Relaxed structures from a DFT study of Sn on Ge's site at the 30° Shockley partial in Ge (Fd-3m)

They can include metastable forms and reference structures, such as a clean host or a free molecule. Learned potentials proposed many of the starting structures, and made any amorphous part.

The defect in the perfect supercell (Ge575Sn, charge +2), relaxed in r2SCAN:
576
Lattice="20.8635 -19.6703 0 20.8635 19.6703 0 0 0 16.0607" pbc="T T T"
Ge 20.865 -17.209 0
Ge 23.181 -16.393 0.001
Ge 16.228 -13.929 0
Ge 23.18 -13.933 0
Ge 18.545 -13.113 0.001
Ge 25.497 -13.117 0.001
Ge 11.592 -10.652 -0.001
Ge 18.545 -10.652 -0.001
Ge 25.496 -10.656 0.001
Ge 13.909 -9.835 0
Ge 20.862 -9.836 0.001
Ge 27.812 -9.839 0.002
Ge 13.91 -7.374 -0.001
Ge 20.861 -7.375 -0.001
Ge 27.791 -7.376 0.013
Ge 9.274 -6.557 0.001
Ge 16.226 -6.557 0
Ge 23.177 -6.558 0.001
Ge 30.099 -6.56 0.017
Ge 9.275 -4.096 -0.001
Ge 16.228 -4.097 -0.001
Ge 23.181 -4.097 -0.001
Ge 37.091 -4.095 0.002
Ge 4.638 -3.279 0.001
Ge 11.592 -3.279 0.001
Ge 18.545 -3.28 0
Ge 25.498 -3.279 0.001
Ge 32.443 -3.245 0.018
Ge 4.638 -0.818 0
Ge 11.593 -0.818 0
Ge 18.547 -0.82 -0.001
Ge 25.5 -0.818 -0.001
Ge 32.447 -0.792 0.012
Ge 39.412 -0.816 0
Ge 0.002 0 0.002
Ge 6.955 -0.002 0.001
Ge 13.91 -0.001 0.001
Ge 20.864 -0.001 0.001
Ge 27.817 0.001 0.001
Ge 34.773 0.005 0.002
Ge 6.956 2.459 0
Ge 13.911 2.459 0
Ge 20.866 2.459 -0.001
Ge 27.819 2.462 -0.001
Ge 34.774 2.466 0
Ge 9.273 3.275 0.002
Ge 16.229 3.275 0
Ge 23.182 3.278 0.001
Ge 30.134 3.282 0.001
Ge 37.091 3.282 0.001
Ge 9.273 5.736 0
Ge 16.231 5.735 0
Ge 23.184 5.738 -0.001
Ge 30.136 5.742 -0.001
Ge 11.591 6.555 0.002
Ge 18.547 6.554 0.001
Ge 25.5 6.557 0.001
Ge 32.454 6.558 0.001
Ge 11.591 9.017 0.002
Ge 18.55 9.015 0.001
Ge 25.502 9.017 -0.001
Ge 13.922 9.803 0.022
Ge 20.866 9.834 0.001
Ge 27.819 9.836 0.001
Ge 20.869 12.295 0
Ge 27.821 12.296 -0.001
Ge 16.261 13.11 0.022
Ge 23.186 13.113 0
Ge 23.184 15.574 0
Ge 18.546 16.391 0.001
Ge 13.975 12.25 0.106
Ge 19.704 -16.392 2.009
Ge 19.704 -13.931 2.007
Ge 26.659 -13.932 2.007
Ge 15.067 -13.112 2.009
Ge 22.021 -13.115 2.009
Ge 15.068 -10.652 2.007
Ge 22.02 -10.654 2.008
Ge 28.976 -10.654 2.007
Ge 10.432 -9.835 2.008
Ge 17.385 -9.835 2.008
Ge 24.336 -9.837 2.009
Ge 10.434 -7.374 2.006
Ge 17.385 -7.375 2.007
Ge 24.327 -7.376 2.012
Ge 31.296 -7.378 2.006
Ge 12.75 -6.557 2.008
Ge 19.702 -6.558 2.008
Ge 26.639 -6.557 2.018
Ge 33.616 -6.559 2.04
Ge 5.798 -4.096 2.007
Ge 12.751 -4.096 2.007
Ge 19.705 -4.098 2.007
Ge 26.657 -4.096 2.008
Ge 33.617 -4.095 2.007
Ge 8.115 -3.279 2.008
Ge 15.068 -3.279 2.008
Ge 22.021 -3.28 2.008
Ge 28.975 -3.278 2.008
Ge 35.934 -3.276 2.011
Ge 1.163 -0.817 2.008
Ge 8.116 -0.819 2.007
Ge 15.07 -0.819 2.007
Ge 22.024 -0.819 2.007
Ge 28.976 -0.816 2.008
Ge 35.933 -0.815 2.007
Ge 3.479 0 2.009
Ge 10.433 -0.002 2.009
Ge 17.387 -0.003 2.008
Ge 24.34 -0.001 2.008
Ge 31.288 0.017 2.017
Ge 38.25 0.001 2.008
Ge 3.479 2.46 2.007
Ge 10.434 2.458 2.008
Ge 17.389 2.457 2.007
Ge 24.342 2.46 2.007
Ge 31.292 2.474 2.012
Ge 38.251 2.462 2.007
Ge 5.796 3.277 2.009
Ge 12.751 3.275 2.009
Ge 19.706 3.276 2.008
Ge 26.658 3.279 2.008
Ge 33.612 3.282 2.009
Ge 12.753 5.736 2.008
Ge 19.708 5.737 2.007
Ge 26.66 5.739 2.007
Ge 33.614 5.742 2.007
Ge 15.076 6.537 2.017
Ge 8.113 6.555 2.009
Ge 22.024 6.556 2.008
Ge 28.976 6.559 2.008
Ge 15.08 8.992 2.021
Ge 22.026 9.016 2.007
Ge 28.978 9.019 2.007
Ge 10.43 9.832 2.01
Ge 17.392 9.831 2.011
Ge 24.343 9.835 2.008
Ge 17.416 12.294 2.021
Ge 24.345 12.295 2.007
Ge 19.726 13.113 2.018
Ge 26.661 13.114 2.008
Ge 19.709 15.574 2.008
Ge 22.026 16.392 2.009
Ge 20.865 -17.21 4.015
Ge 23.182 -16.393 4.016
Ge 16.227 -13.931 4.015
Ge 23.182 -13.932 4.015
Ge 18.544 -13.114 4.016
Ge 25.499 -13.115 4.016
Ge 11.591 -10.651 4.015
Ge 18.544 -10.653 4.015
Ge 25.499 -10.654 4.015
Ge 13.908 -9.835 4.016
Ge 20.861 -9.836 4.016
Ge 27.816 -9.836 4.016
Ge 13.909 -7.374 4.014
Ge 20.858 -7.376 4.017
Ge 27.816 -7.375 4.015
Ge 9.275 -6.557 4.015
Ge 16.225 -6.557 4.015
Ge 23.172 -6.557 4.02
Ge 30.134 -6.558 4.015
Ge 9.275 -4.096 4.015
Ge 16.228 -4.097 4.014
Ge 23.18 -4.097 4.015
Ge 30.136 -4.096 4.014
Ge 37.094 -4.097 4.016
Ge 4.639 -3.278 4.016
Ge 11.592 -3.279 4.016
Ge 18.545 -3.281 4.015
Ge 25.497 -3.278 4.016
Ge 32.453 -3.277 4.015
Ge 4.639 -0.817 4.015
Ge 11.593 -0.819 4.015
Ge 18.547 -0.821 4.013
Ge 25.499 -0.817 4.015
Ge 32.454 -0.815 4.015
Ge 39.411 -0.818 4.015
Ge 0.001 0 4.016
Ge 6.956 -0.001 4.016
Ge 13.91 -0.002 4.016
Ge 20.864 -0.002 4.015
Ge 27.816 0.001 4.017
Ge 34.772 0.001 4.016
Ge 6.957 2.46 4.015
Ge 13.912 2.458 4.015
Ge 20.866 2.459 4.014
Ge 27.818 2.462 4.015
Ge 34.772 2.462 4.015
Ge 9.274 3.277 4.016
Ge 16.231 3.268 4.019
Ge 23.182 3.277 4.015
Ge 30.133 3.286 4.019
Ge 37.09 3.279 4.016
Ge 9.274 5.738 4.015
Ge 16.235 5.726 4.021
Ge 23.184 5.738 4.014
Ge 30.135 5.745 4.016
Ge 11.592 6.554 4.016
Ge 18.549 6.553 4.018
Ge 25.501 6.557 4.016
Ge 32.453 6.559 4.016
Ge 11.594 9.015 4.016
Ge 18.552 9.014 4.017
Ge 25.503 9.017 4.014
Ge 13.912 9.83 4.018
Ge 20.868 9.833 4.018
Ge 27.819 9.837 4.015
Ge 13.913 12.293 4.031
Ge 20.88 12.294 4.021
Ge 27.822 12.297 4.013
Ge 16.232 13.112 4.017
Ge 23.193 13.113 4.019
Ge 23.186 15.574 4.015
Ge 18.548 16.391 4.016
Ge 19.704 -16.392 6.023
Ge 19.704 -13.932 6.022
Ge 26.66 -13.932 6.022
Ge 15.067 -13.113 6.023
Ge 22.022 -13.114 6.023
Ge 15.067 -10.653 6.022
Ge 22.022 -10.654 6.022
Ge 28.978 -10.653 6.022
Ge 10.432 -9.834 6.023
Ge 17.384 -9.836 6.023
Ge 24.338 -9.836 6.023
Ge 10.433 -7.374 6.022
Ge 17.382 -7.375 6.022
Ge 24.338 -7.375 6.022
Ge 31.295 -7.375 6.022
Ge 12.75 -6.557 6.023
Ge 19.697 -6.558 6.023
Ge 26.656 -6.558 6.023
Ge 33.614 -6.557 6.023
Ge 5.799 -4.096 6.022
Ge 12.751 -4.097 6.022
Ge 19.704 -4.097 6.022
Ge 26.658 -4.096 6.022
Ge 33.614 -4.095 6.022
Ge 8.116 -3.278 6.024
Ge 15.068 -3.28 6.023
Ge 22.02 -3.279 6.023
Ge 28.976 -3.279 6.023
Ge 35.932 -3.279 6.023
Ge 1.162 -0.818 6.022
Ge 8.116 -0.818 6.022
Ge 15.07 -0.82 6.022
Ge 22.023 -0.818 6.022
Ge 28.977 -0.818 6.022
Ge 35.932 -0.817 6.022
Ge 3.479 0 6.024
Ge 10.433 -0.001 6.024
Ge 17.389 -0.008 6.024
Ge 24.339 0 6.023
Ge 31.294 0.002 6.023
Ge 38.25 0 6.023
Ge 3.479 2.461 6.022
Ge 10.434 2.459 6.022
Ge 17.392 2.451 6.023
Ge 24.341 2.461 6.022
Ge 31.295 2.463 6.022
Ge 38.25 2.461 6.022
Ge 5.796 3.278 6.024
Ge 12.752 3.276 6.024
Ge 19.707 3.275 6.024
Ge 26.658 3.279 6.023
Ge 33.612 3.28 6.023
Ge 12.753 5.736 6.022
Ge 19.71 5.735 6.022
Ge 26.66 5.74 6.022
Ge 33.613 5.74 6.022
Ge 8.114 6.556 6.024
Ge 15.072 6.551 6.024
Ge 22.026 6.554 6.024
Ge 28.975 6.563 6.023
Ge 15.073 9.012 6.023
Ge 22.029 9.015 6.022
Ge 28.978 9.022 6.022
Ge 10.432 9.834 6.024
Ge 17.39 9.833 6.024
Ge 24.345 9.835 6.024
Ge 17.393 12.295 6.022
Ge 24.353 12.295 6.022
Ge 19.711 13.113 6.024
Ge 26.667 13.114 6.024
Ge 19.709 15.574 6.022
Ge 22.025 16.392 6.024
Ge 20.865 -17.21 8.03
Ge 23.182 -16.393 8.031
Ge 16.227 -13.931 8.029
Ge 23.182 -13.932 8.03
Ge 18.544 -13.114 8.03
Ge 25.499 -13.115 8.031
Ge 11.591 -10.651 8.03
Ge 18.544 -10.653 8.029
Ge 25.499 -10.654 8.029
Ge 13.908 -9.835 8.031
Ge 20.861 -9.836 8.03
Ge 27.816 -9.836 8.031
Ge 13.909 -7.374 8.03
Ge 20.858 -7.376 8.027
Ge 27.815 -7.375 8.029
Ge 9.275 -6.557 8.032
Ge 16.225 -6.557 8.031
Ge 23.172 -6.557 8.027
Ge 30.134 -6.558 8.032
Ge 9.275 -4.096 8.03
Ge 16.228 -4.097 8.03
Ge 23.18 -4.097 8.029
Ge 30.136 -4.096 8.03
Ge 37.094 -4.097 8.028
Ge 4.639 -3.278 8.031
Ge 11.592 -3.279 8.031
Ge 18.545 -3.281 8.031
Ge 25.497 -3.278 8.03
Ge 32.453 -3.277 8.032
Ge 4.639 -0.817 8.03
Ge 11.593 -0.819 8.03
Ge 18.547 -0.821 8.031
Ge 25.499 -0.817 8.029
Ge 32.454 -0.815 8.029
Ge 39.411 -0.818 8.03
Ge 0.001 0 8.031
Ge 6.956 -0.001 8.031
Ge 13.91 -0.002 8.031
Ge 20.864 -0.002 8.031
Ge 27.816 0.001 8.03
Ge 34.772 0.001 8.03
Ge 6.957 2.46 8.03
Ge 13.912 2.458 8.03
Ge 20.866 2.459 8.03
Ge 27.818 2.462 8.029
Ge 34.772 2.462 8.029
Ge 9.274 3.277 8.031
Ge 16.231 3.268 8.028
Ge 23.182 3.277 8.031
Ge 30.133 3.286 8.027
Ge 37.09 3.279 8.03
Ge 9.274 5.738 8.03
Ge 16.235 5.726 8.024
Ge 23.184 5.738 8.031
Ge 30.135 5.745 8.028
Ge 11.592 6.554 8.031
Ge 18.549 6.553 8.03
Ge 25.501 6.557 8.031
Ge 32.453 6.559 8.03
Ge 11.593 9.015 8.029
Ge 18.552 9.014 8.028
Ge 25.503 9.017 8.03
Ge 13.912 9.83 8.03
Ge 20.868 9.833 8.03
Ge 27.819 9.837 8.032
Ge 13.914 12.293 8.013
Ge 20.88 12.294 8.024
Ge 27.822 12.297 8.031
Ge 16.232 13.112 8.03
Ge 23.193 13.114 8.028
Ge 23.186 15.574 8.03
Ge 18.548 16.391 8.031
Ge 19.704 -16.392 10.038
Ge 19.704 -13.931 10.037
Ge 26.659 -13.932 10.037
Ge 15.067 -13.112 10.038
Ge 22.021 -13.115 10.038
Ge 15.068 -10.652 10.037
Ge 22.02 -10.654 10.036
Ge 28.976 -10.654 10.037
Ge 10.432 -9.835 10.039
Ge 17.385 -9.835 10.038
Ge 24.337 -9.837 10.037
Ge 10.434 -7.374 10.038
Ge 17.385 -7.375 10.037
Ge 24.327 -7.376 10.032
Ge 31.295 -7.378 10.038
Ge 12.75 -6.557 10.039
Ge 19.702 -6.558 10.038
Ge 26.639 -6.557 10.028
Ge 33.616 -6.559 10.007
Ge 5.798 -4.096 10.038
Ge 12.752 -4.096 10.038
Ge 19.705 -4.098 10.037
Ge 26.657 -4.096 10.036
Ge 33.617 -4.094 10.037
Ge 8.115 -3.279 10.039
Ge 15.068 -3.279 10.039
Ge 22.021 -3.279 10.038
Ge 28.975 -3.278 10.039
Ge 35.933 -3.276 10.036
Ge 1.163 -0.817 10.037
Ge 8.116 -0.819 10.037
Ge 15.07 -0.819 10.038
Ge 22.024 -0.819 10.037
Ge 28.976 -0.816 10.036
Ge 35.933 -0.815 10.037
Ge 3.479 0 10.038
Ge 10.433 -0.002 10.039
Ge 17.387 -0.003 10.039
Ge 24.34 -0.001 10.038
Ge 31.288 0.018 10.029
Ge 38.25 0.001 10.038
Ge 3.479 2.461 10.037
Ge 10.434 2.458 10.037
Ge 17.389 2.457 10.038
Ge 24.342 2.46 10.038
Ge 31.292 2.474 10.032
Ge 38.251 2.462 10.037
Ge 5.796 3.277 10.039
Ge 12.751 3.275 10.039
Ge 19.706 3.276 10.039
Ge 26.659 3.279 10.038
Ge 33.612 3.282 10.037
Ge 12.753 5.736 10.037
Ge 19.708 5.737 10.038
Ge 26.66 5.739 10.038
Ge 33.614 5.742 10.037
Ge 15.076 6.538 10.031
Ge 8.113 6.555 10.039
Ge 22.024 6.556 10.039
Ge 28.977 6.559 10.038
Ge 15.08 8.992 10.024
Ge 22.026 9.016 10.038
Ge 28.979 9.019 10.038
Ge 10.43 9.832 10.037
Ge 17.392 9.832 10.036
Ge 24.343 9.835 10.039
Ge 17.416 12.294 10.023
Ge 24.345 12.296 10.038
Ge 19.726 13.113 10.03
Ge 26.661 13.114 10.039
Ge 19.709 15.574 10.037
Ge 22.026 16.393 10.038
Ge 13.975 12.25 11.938
Ge 20.865 -17.209 12.044
Ge 23.181 -16.393 12.046
Ge 16.228 -13.928 12.044
Ge 23.181 -13.933 12.044
Ge 18.545 -13.113 12.046
Ge 25.497 -13.117 12.046
Ge 11.592 -10.652 12.045
Ge 18.545 -10.652 12.044
Ge 25.496 -10.656 12.043
Ge 13.909 -9.835 12.046
Ge 20.862 -9.836 12.046
Ge 27.812 -9.839 12.045
Ge 13.91 -7.374 12.045
Ge 20.861 -7.375 12.045
Ge 27.791 -7.376 12.031
Ge 9.274 -6.557 12.046
Ge 16.226 -6.557 12.046
Ge 23.177 -6.558 12.045
Ge 30.099 -6.56 12.03
Ge 9.275 -4.096 12.045
Ge 16.228 -4.097 12.045
Ge 23.181 -4.097 12.044
Ge 30.135 -4.095 12.046
Ge 37.091 -4.095 12.043
Ge 4.638 -3.279 12.046
Ge 11.592 -3.279 12.046
Ge 18.545 -3.28 12.046
Ge 25.498 -3.279 12.046
Ge 32.443 -3.244 12.029
Ge 4.638 -0.818 12.045
Ge 11.593 -0.818 12.045
Ge 18.547 -0.82 12.045
Ge 25.5 -0.818 12.045
Ge 32.447 -0.791 12.031
Ge 39.412 -0.816 12.044
Ge 0.002 0 12.045
Ge 6.955 -0.002 12.046
Ge 13.91 -0.001 12.046
Ge 20.864 -0.001 12.046
Ge 27.817 0.001 12.045
Ge 34.773 0.006 12.045
Ge 6.956 2.459 12.045
Ge 13.911 2.459 12.046
Ge 20.866 2.459 12.045
Ge 27.819 2.462 12.045
Ge 34.774 2.466 12.043
Ge 9.273 3.275 12.046
Ge 16.229 3.275 12.047
Ge 23.182 3.278 12.046
Ge 30.134 3.282 12.046
Ge 37.091 3.282 12.045
Ge 9.273 5.736 12.045
Ge 16.231 5.735 12.045
Ge 23.184 5.738 12.045
Ge 30.136 5.742 12.045
Ge 11.591 6.555 12.046
Ge 18.547 6.554 12.046
Ge 25.5 6.557 12.046
Ge 32.454 6.558 12.046
Ge 11.591 9.017 12.043
Ge 18.55 9.015 12.044
Ge 25.502 9.017 12.045
Ge 13.922 9.804 12.027
Ge 20.866 9.834 12.046
Ge 27.819 9.836 12.046
Ge 20.869 12.295 12.045
Ge 27.821 12.297 12.045
Ge 16.261 13.11 12.025
Ge 23.186 13.113 12.047
Ge 23.184 15.574 12.045
Ge 18.546 16.391 12.046
Ge 19.709 -16.386 14.054
Ge 19.707 -13.927 14.052
Ge 26.651 -13.942 14.053
Ge 15.068 -13.113 14.054
Ge 22.024 -13.112 14.054
Ge 15.068 -10.652 14.052
Ge 22.023 -10.652 14.052
Ge 28.959 -10.677 14.053
Ge 10.432 -9.835 14.054
Ge 17.385 -9.835 14.054
Ge 24.339 -9.835 14.054
Ge 10.434 -7.374 14.053
Ge 17.386 -7.375 14.052
Ge 24.336 -7.375 14.052
Ge 31.17 -7.419 14.052
Ge 12.75 -6.557 14.054
Ge 19.702 -6.558 14.054
Ge 26.652 -6.558 14.054
Sn 33.613 -6.556 14.054
Ge 5.798 -4.096 14.053
Ge 12.752 -4.096 14.053
Ge 19.705 -4.097 14.052
Ge 26.657 -4.097 14.052
Ge 33.614 -3.96 14.052
Ge 8.115 -3.279 14.054
Ge 15.068 -3.279 14.054
Ge 22.022 -3.28 14.054
Ge 28.973 -3.276 14.054
Ge 35.95 -3.245 14.054
Ge 1.16 -0.82 14.053
Ge 8.116 -0.818 14.053
Ge 15.07 -0.819 14.053
Ge 22.024 -0.819 14.053
Ge 28.977 -0.815 14.052
Ge 35.949 -0.792 14.052
Ge 3.476 -0.004 14.054
Ge 10.433 -0.001 14.054
Ge 17.387 -0.003 14.054
Ge 24.34 -0.001 14.054
Ge 31.293 0.006 14.054
Ge 38.262 0.017 14.054
Ge 3.475 2.456 14.053
Ge 10.434 2.46 14.053
Ge 17.389 2.457 14.053
Ge 24.342 2.46 14.053
Ge 31.294 2.466 14.052
Ge 38.257 2.473 14.052
Ge 5.791 3.27 14.054
Ge 12.751 3.277 14.054
Ge 19.706 3.277 14.054
Ge 26.659 3.279 14.054
Ge 33.613 3.28 14.054
Ge 12.752 5.738 14.053
Ge 19.707 5.737 14.053
Ge 26.66 5.739 14.053
Ge 33.614 5.741 14.052
Ge 8.102 6.538 14.054
Ge 15.07 6.554 14.054
Ge 22.024 6.556 14.054
Ge 28.976 6.559 14.054
Ge 15.074 9.016 14.053
Ge 22.026 9.017 14.053
Ge 28.978 9.019 14.053
Ge 10.406 9.804 14.054
Ge 17.391 9.831 14.054
Ge 24.343 9.835 14.054
Ge 17.39 12.292 14.053
Ge 24.346 12.296 14.053
Ge 19.706 13.112 14.054
Ge 26.662 13.114 14.054
Ge 19.706 15.573 14.053
Ge 22.023 16.39 14.054
Ge 30.134 -4.095 16.058
